Relaxed structures: P-3m1 TiS2(0001) on P63/mmc MoSe2(0001)

7 cells of TiS2(0001) on 7 of MoSe2(0001), with [5-1-40] along [5-4-10]; the film is strained by −3.0% and −3.0% in the plane and +2.8% along its normal. The learned potential PET-MAD placed the film on the substrate, for up to three pairs of terminations. DFT then relaxed up to 6 Å on each side of the interface, with the rest of the substrate held and the rest of the film rigid, and the same atoms of each slab alone.

The interface (28 Mo, 56 S, 56 Se and 28 Ti atoms), relaxed in r2SCAN+rVV10:
168
Lattice="-1.655 8.5995 0 -6.6199 -5.733 0 0 0 60.48" pbc="T T F"
Se -6.615 -1.911 6.849
Se -3.305 -1.911 6.849
Se -4.96 0.955 6.849
Se -1.65 0.955 6.849
Se -6.615 3.822 6.849
Se -3.305 3.822 6.849
Se -1.65 6.688 6.849
Mo -6.617 -3.823 8.504
Mo -4.962 -0.956 8.504
Mo -1.652 -0.956 8.504
Mo -6.617 1.91 8.504
Mo -3.307 1.91 8.504
Mo -4.962 4.777 8.504
Mo -1.652 4.777 8.504
Se -6.617 -1.912 10.153
Se -3.307 -1.912 10.153
Se -4.962 0.954 10.153
Se -1.653 0.954 10.153
Se -6.617 3.821 10.153
Se -3.308 3.821 10.153
Se -1.653 6.687 10.153
Se -6.62 -3.822 13.438
Se -4.965 -0.955 13.438
Se -1.655 -0.956 13.438
Se -6.62 1.911 13.438
Se -3.31 1.911 13.438
Se -4.965 4.777 13.438
Se -1.655 4.777 13.438
Mo -6.62 -1.911 15.097
Mo -3.31 -1.911 15.097
Mo -4.965 0.956 15.097
Mo -1.655 0.955 15.097
Mo -6.62 3.822 15.097
Mo -3.31 3.822 15.097
Mo -1.655 6.689 15.097
Se -6.62 -3.822 16.756
Se -4.965 -0.955 16.756
Se -1.655 -0.956 16.756
Se -6.62 1.911 16.756
Se -3.31 1.911 16.756
Se -4.965 4.777 16.756
Se -1.655 4.777 16.756
Se -6.62 -1.911 20.001
Se -3.31 -1.911 20.001
Se -4.965 0.956 20.001
Se -1.655 0.955 20.001
Se -6.62 3.822 20.001
Se -3.31 3.822 20.001
Se -1.655 6.689 20.001
Mo -6.62 -3.822 21.66
Mo -4.965 -0.955 21.66
Mo -1.655 -0.956 21.66
Mo -6.62 1.911 21.66
Mo -3.31 1.911 21.66
Mo -4.965 4.777 21.66
Mo -1.655 4.777 21.66
Se -6.62 -1.911 23.319
Se -3.31 -1.911 23.319
Se -4.965 0.956 23.319
Se -1.655 0.955 23.319
Se -6.62 3.822 23.319
Se -3.31 3.822 23.319
Se -1.655 6.689 23.319
Se -6.62 -3.819 26.554
Se -4.964 -0.952 26.553
Se -1.65 -0.956 26.553
Se -6.618 1.911 26.551
Se -3.304 1.912 26.554
Se -4.965 4.776 26.553
Se -1.654 4.775 26.554
Mo -6.619 -1.91 28.212
Mo -3.308 -1.912 28.205
Mo -4.961 0.961 28.207
Mo -1.651 0.954 28.211
Mo -6.624 3.82 28.207
Mo -3.309 3.821 28.211
Mo -1.648 6.684 28.208
Se -6.618 -3.818 29.869
Se -1.646 -0.964 29.857
Se -4.959 -0.945 29.856
Se -6.618 1.912 29.87
Se -3.304 1.91 29.869
Se -4.974 4.775 29.857
Se -1.656 4.776 29.87
S -5.173 -1.626 33.189
S -2.107 -0.382 33.188
S -7.775 0.436 33.172
S -4.705 1.654 33.173
S -1.626 2.887 33.163
S -7.294 3.706 33.173
S -4.22 4.94 33.187
Ti -4.467 -3.392 34.636
Ti -7.069 -1.343 34.619
Ti -3.995 -0.113 34.633
Ti -0.919 1.115 34.619
Ti -6.595 1.934 34.629
Ti -3.52 3.16 34.618
Ti -3.046 6.438 34.63
S -6.364 -3.118 36.067
S -3.285 -1.888 36.074
S -5.892 0.159 36.068
S -2.813 1.392 36.067
S -5.411 3.431 36.069
S -2.338 4.661 36.066
S -1.867 7.944 36.068
S -5.651 -4.89 39.005
S -5.178 -1.614 39.005
S -2.104 -0.386 39.005
S -7.779 0.433 39.005
S -4.705 1.662 39.005
S -1.632 2.89 39.005
S -4.232 4.938 39.005
Ti -4.468 -3.388 40.452
Ti -7.069 -1.341 40.452
Ti -3.995 -0.112 40.452
Ti -0.922 1.116 40.452
Ti -6.596 1.935 40.452
Ti -3.522 3.164 40.452
Ti -3.05 6.44 40.452
S -6.361 -3.116 41.9
S -3.287 -1.887 41.9
S -5.888 0.16 41.9
S -2.814 1.389 41.9
S -5.415 3.437 41.9
S -2.341 4.665 41.9
S -1.869 7.941 41.9
S -5.651 -4.89 44.888
S -5.178 -1.614 44.888
S -2.104 -0.386 44.888
S -7.779 0.433 44.888
S -4.705 1.662 44.888
S -1.632 2.89 44.888
S -4.232 4.938 44.888
Ti -4.468 -3.388 46.335
Ti -7.069 -1.341 46.335
Ti -3.995 -0.112 46.335
Ti -0.922 1.116 46.335
Ti -6.596 1.935 46.335
Ti -3.522 3.164 46.335
Ti -3.05 6.44 46.335
S -6.361 -3.116 47.783
S -3.287 -1.887 47.783
S -5.888 0.16 47.783
S -2.814 1.389 47.783
S -5.415 3.437 47.783
S -2.341 4.665 47.783
S -1.869 7.941 47.783
S -5.18 -1.621 50.743
S -2.107 -0.393 50.743
S -7.781 0.426 50.743
S -4.707 1.655 50.743
S -1.634 2.883 50.743
S -7.308 3.702 50.743
S -4.235 4.931 50.743
Ti -4.472 -3.402 52.186
Ti -7.073 -1.354 52.186
Ti -4 -0.126 52.186
Ti -0.926 1.103 52.186
Ti -6.6 1.922 52.186
Ti -3.527 3.15 52.186
Ti -3.054 6.426 52.186
S -6.363 -3.123 53.64
S -3.29 -1.895 53.64
S -5.89 0.152 53.64
S -2.817 1.381 53.64
S -5.417 3.429 53.64
S -2.344 4.657 53.64
S -1.871 7.933 53.64

The strained slab of P-3m1 TiS2(0001) alone (56 S and 28 Ti atoms), relaxed in r2SCAN+rVV10:
84
Lattice="-1.655 8.5995 0 -6.6199 -5.733 0 0 0 33.6" pbc="T T F"
S -5.65 -4.891 6.554
S -5.178 -1.615 6.554
S -2.104 -0.386 6.554
S -7.778 0.433 6.554
S -4.705 1.662 6.554
S -1.631 2.89 6.554
S -4.232 4.938 6.554
Ti -4.466 -3.389 8.007
Ti -7.067 -1.341 8.007
Ti -3.993 -0.113 8.007
Ti -0.92 1.116 8.007
Ti -6.594 1.935 8.007
Ti -3.52 3.163 8.007
Ti -3.047 6.439 8.007
S -6.359 -3.116 9.451
S -3.285 -1.887 9.451
S -5.886 0.16 9.451
S -2.812 1.389 9.451
S -5.413 3.436 9.451
S -2.339 4.665 9.451
S -1.866 7.941 9.451
S -5.652 -4.89 12.411
S -5.18 -1.614 12.411
S -2.106 -0.385 12.411
S -7.78 0.434 12.411
S -4.707 1.662 12.411
S -1.633 2.891 12.411
S -4.234 4.938 12.411
Ti -4.47 -3.388 13.858
Ti -7.07 -1.34 13.858
Ti -3.997 -0.112 13.858
Ti -0.923 1.117 13.858
Ti -6.598 1.936 13.858
Ti -3.524 3.164 13.858
Ti -3.051 6.44 13.858
S -6.362 -3.115 15.306
S -3.289 -1.887 15.306
S -5.889 0.161 15.306
S -2.816 1.389 15.306
S -5.417 3.437 15.306
S -2.343 4.665 15.306
S -1.87 7.941 15.306
S -5.652 -4.89 18.294
S -5.18 -1.614 18.294
S -2.106 -0.385 18.294
S -7.78 0.434 18.294
S -4.707 1.662 18.294
S -1.633 2.891 18.294
S -4.234 4.938 18.294
Ti -4.47 -3.388 19.741
Ti -7.07 -1.34 19.741
Ti -3.997 -0.112 19.741
Ti -0.923 1.117 19.741
Ti -6.598 1.936 19.741
Ti -3.524 3.164 19.741
Ti -3.051 6.44 19.741
S -6.362 -3.115 21.189
S -3.289 -1.887 21.189
S -5.889 0.161 21.189
S -2.816 1.389 21.189
S -5.417 3.437 21.189
S -2.343 4.665 21.189
S -1.87 7.941 21.189
S -5.655 -4.897 24.148
S -5.182 -1.621 24.148
S -2.108 -0.392 24.148
S -7.782 0.427 24.148
S -4.709 1.655 24.148
S -1.635 2.883 24.148
S -4.236 4.931 24.148
Ti -4.474 -3.401 25.592
Ti -7.075 -1.354 25.592
Ti -4.001 -0.125 25.592
Ti -0.928 1.103 25.592
Ti -6.602 1.922 25.592
Ti -3.528 3.151 25.592
Ti -3.056 6.427 25.592
S -6.365 -3.123 27.046
S -3.291 -1.895 27.046
S -5.892 0.153 27.046
S -2.818 1.381 27.046
S -5.419 3.429 27.046
S -2.345 4.657 27.046
S -1.873 7.933 27.046
